Relaxed structures from a DFT study of interstitial H near the interface of pseudomorphic Al0.25Ga0.75N on GaN(0001)

They can include metastable forms and reference structures, such as a clean host or a free molecule. Learned potentials proposed many of the starting structures, and made any amorphous part.

A periodic cell (Al20Ga140HN160, charge +1), relaxed in r2SCAN:
321
Lattice="12.7344 0 0 0 11.0283 0 0 0 25.7721" pbc="T T T"
N 0 1.842 0.717
N 3.184 1.838 0.664
N 6.364 1.84 0.709
N 9.549 1.839 0.671
N 1.588 4.594 0.717
N 4.776 4.596 0.709
N 7.956 4.594 0.716
N 11.143 4.595 0.729
N 3.183 7.355 0.709
N 6.365 7.353 0.664
N 9.55 7.356 0.717
N 12.733 7.353 0.671
N 1.594 10.109 0.709
N 4.773 10.109 0.709
N 7.958 10.108 0.709
N 11.14 10.11 0.71
Ga 1.6 0.921 1.327
Ga 4.769 0.921 1.329
Ga 7.957 0.92 1.326
Ga 11.137 0.92 1.327
Ga 0.004 3.674 1.341
Ga 3.186 3.669 1.327
Ga 6.361 3.674 1.338
Ga 9.543 3.668 1.327
Ga 1.59 6.438 1.327
Ga 4.779 6.437 1.329
Ga 7.949 6.439 1.327
Ga 11.146 6.444 1.327
Ga 0.001 9.19 1.327
Ga 3.184 9.191 1.34
Ga 6.364 9.185 1.328
Ga 9.548 9.196 1.339
N 1.595 0.922 3.287
N 4.772 0.92 3.289
N 7.955 0.92 3.286
N 11.14 0.919 3.289
N 3.183 3.672 3.287
N 6.363 3.674 3.294
N 9.548 3.674 3.314
N 12.73 3.679 3.324
N 1.592 6.436 3.289
N 4.776 6.434 3.288
N 7.953 6.436 3.289
N 11.143 6.438 3.314
N 0 9.193 3.287
N 3.184 9.19 3.295
N 6.364 9.188 3.288
N 9.549 9.195 3.295
Ga 11.136 4.6 3.839
Ga 0.002 1.821 3.919
Ga 3.186 1.838 3.928
Ga 6.362 1.836 3.924
Ga 9.546 1.82 3.919
Ga 1.607 4.603 3.919
Ga 4.772 4.597 3.92
Ga 7.94 4.603 3.916
Ga 0.016 7.365 3.918
Ga 3.188 7.355 3.925
Ga 6.361 7.355 3.928
Ga 9.534 7.364 3.915
Ga 1.596 10.111 3.92
Ga 4.775 10.11 3.925
Ga 7.951 10.11 3.92
Ga 11.143 10.108 3.924
N 0.009 1.811 5.876
N 3.186 1.84 5.884
N 6.364 1.839 5.882
N 9.541 1.804 5.875
N 1.616 4.602 5.876
N 4.774 4.6 5.878
N 7.933 4.602 5.874
N 0.025 7.376 5.874
N 3.186 7.351 5.882
N 6.366 7.35 5.884
N 9.53 7.373 5.873
N 1.603 10.109 5.878
N 4.776 10.108 5.882
N 7.947 10.105 5.877
N 11.143 10.109 5.883
N 11.148 4.59 5.973
Ga 1.612 0.903 6.526
Ga 4.775 0.914 6.523
Ga 7.935 0.898 6.525
Ga 11.144 0.911 6.53
Ga 0.119 3.606 6.517
Ga 9.418 3.593 6.511
Ga 3.205 3.674 6.526
Ga 6.342 3.673 6.525
Ga 1.604 6.438 6.53
Ga 4.775 6.435 6.524
Ga 7.949 6.438 6.53
Ga 11.147 6.595 6.51
Ga 0.015 9.217 6.525
Ga 3.19 9.187 6.524
Ga 6.36 9.186 6.524
Ga 9.537 9.215 6.525
H 11.098 4.633 6.996
N 1.592 0.918 8.476
N 4.776 0.918 8.475
N 7.958 0.918 8.475
N 11.143 0.919 8.476
N -0.001 3.676 8.467
N 3.184 3.676 8.476
N 6.367 3.675 8.477
N 9.553 3.676 8.459
N 1.592 6.432 8.476
N 4.775 6.432 8.476
N 7.96 6.432 8.476
N 11.143 6.43 8.457
N 0 9.191 8.475
N 3.184 9.189 8.478
N 6.367 9.19 8.476
N 9.55 9.19 8.477
Ga 0.002 1.831 9.124
Ga 3.186 1.837 9.119
Ga 6.365 1.835 9.121
Ga 9.55 1.831 9.121
Ga 1.599 4.598 9.124
Ga 4.774 4.597 9.123
Ga 7.955 4.598 9.122
Ga 0.006 7.354 9.12
Ga 3.187 7.352 9.121
Ga 6.365 7.353 9.119
Ga 9.546 7.353 9.122
Ga 1.594 10.109 9.123
Ga 4.777 10.109 9.12
Ga 7.955 10.108 9.123
Ga 11.144 10.108 9.122
Ga 11.144 4.594 9.163
N 0 1.836 11.071
N 3.184 1.838 11.066
N 6.368 1.835 11.071
N 9.551 1.839 11.065
N 1.593 4.596 11.071
N 4.774 4.596 11.072
N 7.963 4.595 11.07
N 11.14 4.596 11.084
N 3.183 7.349 11.072
N 9.553 7.348 11.069
N -0.001 7.351 11.065
N 6.368 7.351 11.066
N 1.589 10.11 11.072
N 4.778 10.11 11.071
N 7.957 10.11 11.072
N 11.145 10.111 11.071
Ga 1.595 0.919 11.717
Ga 4.774 0.919 11.716
Ga 7.959 0.919 11.717
Ga 11.141 0.919 11.718
Ga 0.006 3.672 11.714
Ga 3.185 3.673 11.717
Ga 6.366 3.675 11.706
Ga 9.545 3.67 11.725
Ga 1.591 6.434 11.718
Ga 4.777 6.434 11.717
Ga 7.957 6.434 11.717
Ga 11.144 6.441 11.725
Ga 0 9.189 11.717
Ga 3.185 9.19 11.706
Ga 6.366 9.188 11.717
Ga 9.55 9.191 11.706
N 6.367 3.676 13.648
N 3.183 9.19 13.648
N 9.551 9.19 13.648
N 1.622 0.937 13.671
N 4.744 0.937 13.671
N 7.99 0.937 13.671
N 11.111 0.937 13.671
N 3.183 3.64 13.671
N 9.55 3.64 13.674
N 0 3.676 13.651
N 1.56 6.451 13.671
N 4.806 6.451 13.671
N 7.929 6.45 13.671
N 11.173 6.451 13.674
N 0 9.154 13.671
N 6.367 9.154 13.671
Ga 0 1.837 14.295
Al 3.184 1.838 14.279
Ga 6.367 1.838 14.293
Al 9.551 1.837 14.282
Ga 1.593 4.595 14.295
Ga 4.776 4.595 14.293
Ga 7.957 4.595 14.295
Ga 11.143 4.595 14.296
Al 0.001 7.353 14.282
Ga 3.184 7.353 14.293
Al 6.367 7.352 14.279
Ga 9.55 7.353 14.295
Ga 1.592 10.109 14.293
Ga 4.775 10.109 14.292
Ga 7.959 10.109 14.293
Ga 11.142 10.108 14.293
N 3.183 1.838 16.171
N 9.551 1.838 16.172
N 0 1.874 16.247
N 6.367 1.874 16.245
N 1.56 4.577 16.247
N 4.806 4.577 16.246
N 7.928 4.577 16.247
N 11.173 4.577 16.247
N 0 7.352 16.172
N 3.183 7.388 16.246
N 6.367 7.352 16.171
N 9.551 7.388 16.247
N 1.622 10.091 16.246
N 4.744 10.091 16.245
N 7.99 10.091 16.245
N 11.111 10.091 16.246
Al 0 3.676 16.849
Al 6.367 3.676 16.848
Al 3.183 9.19 16.847
Al 9.55 9.19 16.849
Ga 1.598 0.923 16.852
Ga 4.769 0.923 16.852
Ga 7.965 0.923 16.852
Ga 11.136 0.922 16.854
Ga 3.183 3.669 16.852
Ga 9.55 3.669 16.854
Ga 1.585 6.437 16.853
Ga 4.781 6.437 16.852
Ga 7.952 6.437 16.853
Ga 11.149 6.437 16.854
Ga 0 9.183 16.853
Ga 6.367 9.183 16.852
N -0.001 3.676 18.74
N 6.367 3.676 18.739
N 3.183 9.19 18.738
N 9.55 9.19 18.739
N 1.624 0.938 18.808
N 4.742 0.938 18.807
N 7.992 0.938 18.808
N 11.109 0.938 18.809
N 3.183 3.638 18.808
N 9.55 3.638 18.809
N 1.558 6.452 18.809
N 4.808 6.452 18.808
N 7.926 6.452 18.808
N 11.175 6.452 18.809
N -0.001 9.152 18.809
N 6.367 9.152 18.807
Ga -0.001 1.845 19.413
Al 3.183 1.838 19.41
Ga 6.367 1.845 19.411
Al 9.55 1.838 19.412
Ga 1.585 4.592 19.413
Ga 4.78 4.592 19.411
Ga 7.953 4.592 19.413
Ga 11.148 4.592 19.413
Al -0.001 7.352 19.412
Ga 3.183 7.359 19.411
Al 6.367 7.352 19.41
Ga 9.55 7.359 19.413
Ga 1.597 10.106 19.411
Ga 4.769 10.106 19.41
Ga 7.964 10.106 19.411
Ga 11.136 10.106 19.413
N 3.183 1.839 21.3
N 9.551 1.839 21.302
N -0.001 7.352 21.302
N 6.367 7.352 21.3
N -0.001 1.877 21.372
N 6.367 1.876 21.37
N 1.558 4.576 21.372
N 4.808 4.576 21.37
N 7.926 4.576 21.372
N 11.175 4.577 21.373
N 3.183 7.39 21.37
N 9.551 7.39 21.372
N 1.624 10.091 21.37
N 4.742 10.09 21.368
N 7.992 10.091 21.37
N 11.109 10.091 21.372
Ga 1.597 0.923 21.97
Ga 4.768 0.923 21.969
Ga 7.965 0.923 21.97
Ga 11.136 0.923 21.971
Al -0.001 3.677 21.974
Ga 3.183 3.669 21.97
Al 6.366 3.676 21.971
Ga 9.55 3.669 21.973
Ga 1.585 6.437 21.971
Ga 4.781 6.437 21.969
Ga 7.952 6.437 21.971
Ga 11.148 6.437 21.973
Ga -0.001 9.183 21.971
Al 3.183 9.191 21.97
Ga 6.366 9.183 21.969
Al 9.55 9.191 21.972
N 1.625 0.94 23.93
N 4.739 0.939 23.927
N 7.993 0.94 23.93
N 11.107 0.94 23.933
N 3.182 3.637 23.93
N 9.551 3.637 23.936
N 6.367 3.677 23.867
N 12.732 3.677 23.872
N 1.556 6.453 23.932
N 4.809 6.454 23.928
N 7.924 6.453 23.932
N 11.176 6.453 23.936
N -0.001 9.15 23.931
N 3.183 9.191 23.865
N 6.366 9.15 23.928
N 9.55 9.19 23.867
Ga 0 1.842 24.528
Al 3.184 1.838 24.535
Ga 6.365 1.842 24.524
Al 9.549 1.838 24.537
Ga 1.588 4.593 24.527
Ga 4.778 4.594 24.524
Ga 7.953 4.593 24.527
Ga 11.145 4.594 24.532
Al 0 7.353 24.537
Ga 3.184 7.357 24.525
Al 6.365 7.353 24.534
Ga 9.549 7.357 24.527
Ga 1.596 10.108 24.525
Ga 4.771 10.108 24.525
Ga 7.96 10.107 24.524
Ga 11.138 10.107 24.524

A periodic cell (Al20Ga140HN160, charge +1), relaxed in r2SCAN:
321
Lattice="12.7344 0 0 0 11.0283 0 0 0 25.7721" pbc="T T T"
N 3.183 1.84 0.671
N 6.367 1.84 0.709
N 9.548 1.838 0.664
N 12.732 1.842 0.717
N 1.589 4.595 0.729
N 4.776 4.594 0.716
N 7.956 4.596 0.709
N 11.143 4.594 0.717
N -0.001 7.353 0.671
N 3.182 7.355 0.717
N 6.366 7.353 0.664
N 9.549 7.355 0.709
N 1.592 10.11 0.71
N 4.774 10.108 0.709
N 7.959 10.109 0.709
N 11.138 10.109 0.709
Ga 1.595 0.92 1.327
Ga 4.774 0.92 1.326
Ga 7.963 0.921 1.329
Ga 11.131 0.921 1.327
Ga 3.188 3.668 1.327
Ga 6.37 3.674 1.338
Ga 9.546 3.668 1.327
Ga 12.727 3.674 1.34
Ga 1.585 6.444 1.327
Ga 4.783 6.439 1.327
Ga 7.953 6.437 1.329
Ga 11.142 6.438 1.327
Ga 3.183 9.196 1.339
Ga 6.368 9.185 1.328
Ga 9.547 9.191 1.34
Ga 12.731 9.19 1.327
N 1.592 0.919 3.289
N 4.776 0.92 3.286
N 7.959 0.919 3.289
N 11.136 0.921 3.287
N 0 3.678 3.324
N 3.183 3.675 3.315
N 6.368 3.674 3.294
N 9.548 3.672 3.287
N 1.589 6.438 3.314
N 4.779 6.436 3.289
N 7.955 6.434 3.288
N 11.14 6.436 3.289
N 3.183 9.195 3.295
N 6.367 9.188 3.288
N 9.548 9.19 3.295
N 12.732 9.193 3.287
Ga 1.594 4.599 3.838
Ga 3.186 1.82 3.919
Ga 6.37 1.836 3.924
Ga 9.546 1.837 3.928
Ga 12.73 1.821 3.918
Ga 4.791 4.603 3.917
Ga 7.959 4.597 3.92
Ga 11.124 4.603 3.918
Ga 3.198 7.364 3.916
Ga 6.371 7.355 3.928
Ga 9.544 7.354 3.925
Ga 12.716 7.364 3.919
Ga 1.589 10.108 3.924
Ga 4.781 10.11 3.92
Ga 7.957 10.11 3.925
Ga 11.136 10.11 3.92
N 3.191 1.806 5.875
N 6.368 1.839 5.882
N 9.546 1.84 5.884
N 12.723 1.81 5.875
N 4.799 4.602 5.874
N 7.958 4.601 5.878
N 11.115 4.602 5.875
N 3.202 7.373 5.873
N 6.367 7.351 5.884
N 9.547 7.351 5.882
N 12.709 7.375 5.874
N 1.589 10.109 5.883
N 4.785 10.106 5.877
N 7.957 10.108 5.882
N 11.13 10.108 5.878
N 1.587 4.59 5.973
Ga 1.589 0.911 6.53
Ga 4.796 0.899 6.525
Ga 7.957 0.914 6.524
Ga 11.12 0.902 6.525
Ga 3.312 3.597 6.512
Ga 12.609 3.604 6.515
Ga 6.39 3.673 6.525
Ga 9.526 3.674 6.525
Ga 4.783 6.438 6.53
Ga 7.957 6.435 6.524
Ga 11.129 6.438 6.53
Ga 1.587 6.592 6.51
Ga 3.195 9.215 6.525
Ga 6.372 9.186 6.524
Ga 9.542 9.187 6.524
Ga 12.718 9.216 6.525
H 1.615 4.625 6.997
N 1.589 0.919 8.476
N 4.774 0.918 8.475
N 7.956 0.918 8.475
N 11.14 0.918 8.475
N 3.179 3.677 8.46
N 6.365 3.676 8.477
N 9.548 3.676 8.476
N 12.733 3.676 8.465
N 1.589 6.43 8.458
N 4.772 6.432 8.476
N 7.957 6.432 8.476
N 11.14 6.432 8.476
N 3.182 9.191 8.477
N 6.365 9.19 8.476
N 9.548 9.189 8.478
N 12.732 9.191 8.475
Ga 3.182 1.832 9.121
Ga 6.367 1.835 9.121
Ga 9.546 1.837 9.119
Ga 12.731 1.831 9.123
Ga 4.777 4.598 9.123
Ga 7.958 4.597 9.123
Ga 11.134 4.598 9.123
Ga 3.186 7.353 9.122
Ga 6.368 7.353 9.119
Ga 9.546 7.352 9.121
Ga 12.727 7.355 9.12
Ga 1.588 10.108 9.122
Ga 4.777 10.108 9.123
Ga 7.956 10.11 9.12
Ga 11.138 10.109 9.123
Ga 1.589 4.594 9.164
N 3.181 1.839 11.065
N 6.365 1.835 11.071
N 9.549 1.838 11.066
N 12.733 1.836 11.071
N 1.592 4.596 11.084
N 4.769 4.596 11.07
N 7.959 4.596 11.072
N 11.14 4.596 11.071
N 3.18 7.348 11.07
N 9.549 7.349 11.072
N -0.001 7.351 11.065
N 6.365 7.351 11.066
N 1.587 10.111 11.071
N 4.775 10.11 11.072
N 7.955 10.11 11.071
N 11.143 10.11 11.072
Ga 1.591 0.919 11.718
Ga 4.773 0.919 11.717
Ga 7.958 0.919 11.716
Ga 11.137 0.919 11.717
Ga 3.188 3.671 11.725
Ga 6.366 3.675 11.706
Ga 9.547 3.673 11.717
Ga 12.726 3.672 11.714
Ga 1.588 6.441 11.725
Ga 4.776 6.434 11.717
Ga 7.955 6.434 11.717
Ga 11.141 6.434 11.717
Ga 3.182 9.191 11.706
Ga 6.366 9.188 11.717
Ga 9.548 9.19 11.706
Ga 12.732 9.189 11.717
N 6.364 3.676 13.648
N 3.181 9.19 13.648
N 9.549 9.19 13.648
N 1.621 0.937 13.671
N 4.742 0.937 13.671
N 7.988 0.937 13.671
N 11.11 0.937 13.671
N 3.181 3.64 13.674
N 9.549 3.64 13.671
N 12.732 3.676 13.651
N 1.559 6.451 13.674
N 4.804 6.451 13.671
N 7.926 6.451 13.672
N 11.172 6.451 13.671
N 6.365 9.154 13.671
N 12.732 9.154 13.671
Al 3.182 1.837 14.282
Ga 6.365 1.838 14.293
Al 9.549 1.838 14.279
Ga 12.732 1.837 14.295
Ga 1.589 4.595 14.296
Ga 4.775 4.595 14.295
Ga 7.957 4.595 14.293
Ga 11.14 4.595 14.295
Ga 3.183 7.353 14.295
Al 6.365 7.352 14.279
Ga 9.549 7.353 14.293
Al 12.732 7.353 14.282
Ga 1.59 10.108 14.293
Ga 4.773 10.109 14.293
Ga 7.957 10.109 14.292
Ga 11.14 10.109 14.293
N 3.182 1.838 16.172
N 9.549 1.838 16.171
N 6.365 1.874 16.246
N 12.733 1.874 16.247
N 1.559 4.577 16.247
N 4.804 4.577 16.247
N 7.926 4.577 16.246
N 11.172 4.577 16.247
N 3.182 7.388 16.247
N 6.365 7.352 16.171
N 9.549 7.388 16.246
N 12.733 7.352 16.172
N 1.621 10.091 16.246
N 4.742 10.091 16.246
N 7.988 10.091 16.245
N 11.11 10.091 16.246
Al 6.365 3.676 16.848
Al 12.732 3.676 16.849
Al 3.182 9.19 16.849
Al 9.549 9.19 16.847
Ga 1.596 0.923 16.853
Ga 4.767 0.922 16.852
Ga 7.963 0.923 16.852
Ga 11.134 0.922 16.852
Ga 3.182 3.669 16.854
Ga 9.549 3.669 16.852
Ga 1.584 6.437 16.854
Ga 4.78 6.437 16.853
Ga 7.951 6.437 16.852
Ga 11.147 6.437 16.853
Ga 6.365 9.183 16.852
Ga 12.732 9.183 16.853
N 6.365 3.676 18.739
N 12.733 3.676 18.74
N 3.181 9.19 18.739
N 9.549 9.19 18.738
N 1.623 0.938 18.809
N 4.74 0.938 18.808
N 7.99 0.939 18.807
N 11.108 0.938 18.808
N 3.181 3.638 18.809
N 9.549 3.638 18.808
N 1.557 6.452 18.809
N 4.806 6.452 18.808
N 7.924 6.452 18.808
N 11.174 6.452 18.809
N 6.365 9.152 18.807
N 12.733 9.152 18.808
Al 3.182 1.838 19.412
Ga 6.365 1.845 19.411
Al 9.549 1.838 19.41
Ga 12.733 1.845 19.413
Ga 1.584 4.592 19.413
Ga 4.779 4.592 19.412
Ga 7.952 4.592 19.411
Ga 11.147 4.592 19.413
Ga 3.182 7.359 19.413
Al 6.365 7.352 19.41
Ga 9.549 7.359 19.411
Al 12.733 7.352 19.412
Ga 1.596 10.106 19.412
Ga 4.768 10.106 19.411
Ga 7.963 10.106 19.41
Ga 11.135 10.106 19.411
N 3.182 1.839 21.302
N 9.55 1.839 21.3
N -0.001 7.352 21.302
N 6.365 7.352 21.3
N -0.001 1.877 21.372
N 6.365 1.876 21.37
N 1.557 4.577 21.373
N 4.806 4.577 21.372
N 7.924 4.576 21.37
N 11.174 4.577 21.372
N 3.182 7.39 21.372
N 9.55 7.39 21.37
N 1.623 10.091 21.372
N 4.74 10.091 21.37
N 7.99 10.091 21.369
N 11.108 10.091 21.37
Ga 1.597 0.923 21.971
Ga 4.767 0.923 21.97
Ga 7.964 0.923 21.969
Ga 11.135 0.923 21.97
Ga 3.182 3.669 21.973
Al 6.365 3.676 21.971
Ga 9.549 3.669 21.97
Al 12.733 3.677 21.974
Ga 1.584 6.437 21.973
Ga 4.78 6.437 21.971
Ga 7.951 6.437 21.969
Ga 11.147 6.437 21.971
Al 3.182 9.191 21.972
Ga 6.366 9.183 21.969
Al 9.549 9.191 21.97
Ga 12.732 9.183 21.971
N 1.625 0.941 23.933
N 4.739 0.94 23.93
N 7.992 0.94 23.927
N 11.107 0.94 23.93
N 3.181 3.637 23.935
N 9.55 3.637 23.93
N 0 3.677 23.872
N 6.365 3.677 23.867
N 1.556 6.452 23.936
N 4.808 6.454 23.932
N 7.923 6.454 23.928
N 11.176 6.453 23.932
N 12.733 9.15 23.931
N 3.182 9.19 23.867
N 6.366 9.15 23.928
N 9.549 9.191 23.865
Al 3.183 1.838 24.537
Ga 6.367 1.842 24.524
Al 9.549 1.838 24.534
Ga 12.732 1.842 24.527
Ga 1.587 4.594 24.531
Ga 4.778 4.594 24.527
Ga 7.954 4.594 24.524
Ga 11.144 4.594 24.527
Ga 3.183 7.357 24.527
Al 6.367 7.353 24.534
Ga 9.548 7.357 24.525
Al 12.732 7.353 24.537
Ga 1.594 10.107 24.524
Ga 4.772 10.107 24.524
Ga 7.961 10.108 24.525
Ga 11.136 10.107 24.525

A periodic cell (Al20Ga140HN160, charge +1), relaxed in r2SCAN:
321
Lattice="12.7344 0 0 0 11.0283 0 0 0 25.7721" pbc="T T T"
N 0.002 1.841 0.712
N 3.187 1.838 0.666
N 6.371 1.841 0.712
N 9.553 1.84 0.668
N 1.593 4.595 0.715
N 4.782 4.594 0.71
N 7.961 4.596 0.712
N 11.147 4.596 0.712
N 0.003 7.354 0.669
N 3.188 7.356 0.714
N 6.372 7.354 0.665
N 9.554 7.356 0.712
N 1.596 10.111 0.71
N 4.778 10.111 0.71
N 7.964 10.11 0.712
N 11.142 10.111 0.712
Ga 1.599 0.925 1.33
Ga 4.775 0.924 1.33
Ga 7.967 0.923 1.332
Ga 11.139 0.924 1.331
Ga 0.001 3.677 1.341
Ga 3.189 3.67 1.327
Ga 6.372 3.677 1.342
Ga 9.554 3.672 1.332
Ga 1.59 6.438 1.329
Ga 4.788 6.436 1.324
Ga 7.958 6.437 1.331
Ga 11.148 6.437 1.329
Ga 0.002 9.189 1.327
Ga 3.187 9.196 1.336
Ga 6.371 9.186 1.33
Ga 9.553 9.192 1.343
N 1.597 0.924 3.291
N 4.779 0.923 3.291
N 7.965 0.922 3.292
N 11.143 0.923 3.293
N 0.002 3.677 3.299
N 3.192 3.673 3.288
N 6.373 3.677 3.298
N 9.556 3.677 3.293
N 1.596 6.438 3.298
N 4.789 6.433 3.285
N 7.963 6.435 3.292
N 11.146 6.435 3.291
N 0.002 9.196 3.288
N 3.188 9.2 3.293
N 6.371 9.19 3.291
N 9.554 9.192 3.3
Ga 0.002 1.838 3.921
Ga 3.189 1.837 3.924
Ga 6.373 1.839 3.923
Ga 9.553 1.841 3.927
Ga 1.599 4.587 3.904
Ga 4.782 4.595 3.918
Ga 7.965 4.597 3.923
Ga 11.145 4.598 3.924
Ga 3.204 7.362 3.889
Ga 6.376 7.355 3.923
Ga 9.553 7.355 3.922
Ga 12.73 7.362 3.908
Ga 1.593 10.115 3.918
Ga 4.783 10.115 3.919
Ga 7.962 10.113 3.923
Ga 11.143 10.114 3.922
N 0.005 1.841 5.885
N 3.187 1.839 5.885
N 6.371 1.839 5.883
N 9.553 1.843 5.886
N 1.603 4.597 5.875
N 4.781 4.594 5.881
N 7.966 4.596 5.884
N 11.152 4.601 5.89
N 0.007 7.361 5.877
N 3.219 7.371 5.861
N 6.375 7.353 5.884
N 9.556 7.356 5.885
N 1.593 10.113 5.882
N 4.781 10.113 5.882
N 7.961 10.112 5.884
N 11.144 10.113 5.884
Ga 1.635 6.458 6.364
Ga 1.595 0.923 6.516
Ga 4.782 0.921 6.513
Ga 7.962 0.921 6.518
Ga 11.142 0.924 6.515
Ga 0.006 3.673 6.511
Ga 3.194 3.673 6.51
Ga 6.376 3.674 6.515
Ga 9.556 3.679 6.519
Ga 4.793 6.428 6.503
Ga 7.965 6.432 6.514
Ga 11.141 6.441 6.512
Ga -0.001 9.201 6.511
Ga 3.188 9.206 6.503
Ga 6.372 9.192 6.514
Ga 9.551 9.195 6.518
H 0.63 5.872 8.104
N 1.474 6.366 8.429
N 1.593 0.922 8.475
N 4.779 0.903 8.472
N 7.959 0.917 8.475
N 11.137 0.932 8.472
N 0.016 3.686 8.484
N 3.21 3.652 8.473
N 6.372 3.671 8.476
N 9.558 3.683 8.477
N 4.75 6.419 8.466
N 7.95 6.428 8.473
N 11.152 6.443 8.482
N 3.159 9.172 8.468
N 6.36 9.181 8.472
N 9.546 9.19 8.478
N 12.722 9.224 8.473
Ga 3.198 1.811 9.117
Ga 6.369 1.83 9.116
Ga 9.544 1.844 9.114
Ga 12.728 1.83 9.117
Ga 4.79 4.58 9.121
Ga 7.962 4.592 9.117
Ga 11.139 4.595 9.131
Ga 6.366 7.348 9.111
Ga 3.235 7.378 9.129
Ga 9.533 7.352 9.115
Ga 1.582 10.124 9.122
Ga 4.778 10.102 9.114
Ga 7.951 10.109 9.115
Ga 11.12 10.135 9.119
Ga 1.646 4.464 9.195
Ga 12.643 7.462 9.191
N 3.159 7.335 11.049
N 3.182 1.832 11.066
N 6.362 1.829 11.069
N 9.546 1.838 11.065
N 12.731 1.834 11.07
N 1.599 4.582 11.103
N 4.77 4.59 11.071
N 7.958 4.594 11.069
N 11.14 4.597 11.078
N 6.354 7.346 11.059
N 9.543 7.347 11.069
N 12.722 7.362 11.096
N 1.581 10.11 11.072
N 4.766 10.099 11.065
N 7.949 10.106 11.068
N 11.137 10.112 11.072
Ga 1.59 0.921 11.72
Ga 4.773 0.911 11.716
Ga 7.956 0.916 11.714
Ga 11.133 0.921 11.719
Ga 3.198 3.658 11.74
Ga 6.369 3.668 11.705
Ga 9.544 3.671 11.719
Ga 12.721 3.665 11.722
Ga 1.576 6.427 11.727
Ga 4.772 6.423 11.716
Ga 7.948 6.43 11.714
Ga 11.124 6.429 11.732
Ga 3.172 9.19 11.705
Ga 6.361 9.183 11.713
Ga 9.542 9.189 11.705
Ga 12.725 9.208 11.74
N 6.363 3.673 13.647
N 3.177 9.183 13.643
N 9.546 9.188 13.647
N 1.619 0.934 13.673
N 4.74 0.931 13.67
N 7.986 0.934 13.669
N 11.107 0.936 13.672
N 3.183 3.635 13.683
N 9.547 3.639 13.672
N 12.729 3.673 13.656
N 1.554 6.447 13.672
N 4.797 6.449 13.665
N 7.921 6.449 13.668
N 11.167 6.449 13.678
N 6.361 9.15 13.667
N 12.729 9.156 13.682
Al 3.182 1.831 14.287
Ga 6.364 1.834 14.293
Al 9.546 1.836 14.281
Ga 12.73 1.833 14.3
Ga 1.588 4.59 14.3
Ga 4.776 4.592 14.299
Ga 7.954 4.593 14.294
Ga 11.136 4.592 14.301
Ga 3.178 7.349 14.298
Al 6.362 7.35 14.278
Ga 9.542 7.352 14.297
Al 12.727 7.351 14.286
Ga 1.59 10.108 14.299
Ga 4.771 10.103 14.293
Ga 7.954 10.107 14.292
Ga 11.133 10.11 14.3
N 3.181 1.835 16.174
N 9.548 1.836 16.171
N 6.364 1.871 16.244
N 12.732 1.871 16.249
N 1.558 4.575 16.248
N 4.804 4.576 16.247
N 7.925 4.575 16.245
N 11.17 4.575 16.249
N 6.363 7.349 16.168
N 12.731 7.35 16.173
N 3.18 7.385 16.246
N 9.546 7.386 16.247
N 1.621 10.089 16.248
N 4.74 10.088 16.243
N 7.986 10.089 16.244
N 11.107 10.09 16.248
Al 6.365 3.674 16.85
Ga 1.596 0.92 16.858
Ga 4.767 0.919 16.855
Ga 7.962 0.92 16.854
Ga 11.132 0.921 16.857
Ga 3.182 3.666 16.856
Ga 9.547 3.666 16.856
Al 12.731 3.674 16.852
Ga 1.582 6.435 16.858
Ga 4.779 6.435 16.856
Ga 7.948 6.435 16.854
Ga 11.144 6.435 16.857
Al 3.181 9.188 16.852
Ga 6.364 9.18 16.853
Al 9.546 9.188 16.851
Ga 12.731 9.181 16.856
N 6.365 3.675 18.738
N 12.733 3.675 18.74
N 3.182 9.188 18.739
N 9.548 9.189 18.739
N 1.623 0.937 18.81
N 4.741 0.936 18.807
N 7.99 0.937 18.807
N 11.108 0.937 18.809
N 3.182 3.637 18.808
N 9.549 3.637 18.808
N 1.557 6.451 18.809
N 4.806 6.451 18.808
N 7.924 6.451 18.807
N 11.174 6.451 18.809
N 6.365 9.15 18.806
N 12.732 9.151 18.808
Al 3.183 1.837 19.413
Ga 6.366 1.843 19.414
Al 9.549 1.837 19.413
Ga 12.733 1.844 19.416
Ga 1.585 4.59 19.416
Ga 4.78 4.59 19.415
Ga 7.951 4.591 19.414
Ga 11.147 4.591 19.415
Ga 3.182 7.358 19.416
Al 6.366 7.351 19.413
Ga 9.549 7.358 19.415
Al 12.733 7.351 19.414
Ga 1.596 10.104 19.416
Ga 4.768 10.104 19.415
Ga 7.963 10.105 19.414
Ga 11.135 10.105 19.415
N 3.184 1.838 21.301
N 9.551 1.838 21.3
N 0 7.352 21.302
N 6.367 7.352 21.3
N 0 1.876 21.371
N 6.367 1.876 21.37
N 1.559 4.576 21.371
N 4.808 4.576 21.371
N 7.926 4.576 21.37
N 11.175 4.576 21.371
N 3.184 7.39 21.371
N 9.551 7.39 21.37
N 1.625 10.09 21.371
N 4.742 10.09 21.37
N 7.992 10.09 21.37
N 11.11 10.09 21.371
Ga 1.598 0.923 21.973
Ga 4.769 0.923 21.973
Ga 7.966 0.923 21.973
Ga 11.136 0.923 21.973
Al 0 3.676 21.975
Ga 3.184 3.668 21.973
Al 6.368 3.676 21.974
Ga 9.55 3.668 21.973
Ga 1.585 6.437 21.974
Ga 4.782 6.437 21.973
Ga 7.953 6.436 21.973
Ga 11.149 6.437 21.974
Ga -0.001 9.182 21.974
Al 3.184 9.19 21.974
Ga 6.367 9.183 21.973
Al 9.55 9.19 21.974
N 1.628 0.94 23.93
N 4.742 0.94 23.929
N 7.995 0.94 23.93
N 11.109 0.94 23.93
N 3.185 3.637 23.931
N 9.552 3.636 23.93
N 0.001 3.677 23.868
N 6.369 3.676 23.866
N 1.558 6.454 23.932
N 4.812 6.454 23.931
N 7.926 6.454 23.93
N 11.179 6.454 23.931
N 0.001 9.151 23.931
N 3.185 9.191 23.868
N 6.369 9.151 23.929
N 9.552 9.191 23.867
Ga 0.001 1.843 24.528
Al 3.185 1.838 24.537
Ga 6.369 1.843 24.529
Al 9.552 1.839 24.539
Ga 1.59 4.594 24.529
Ga 4.782 4.593 24.527
Ga 7.957 4.594 24.529
Ga 11.147 4.594 24.529
Al 0.001 7.353 24.539
Ga 3.186 7.357 24.529
Al 6.37 7.353 24.537
Ga 9.552 7.357 24.529
Ga 1.597 10.109 24.527
Ga 4.774 10.108 24.527
Ga 7.964 10.108 24.529
Ga 11.139 10.108 24.528
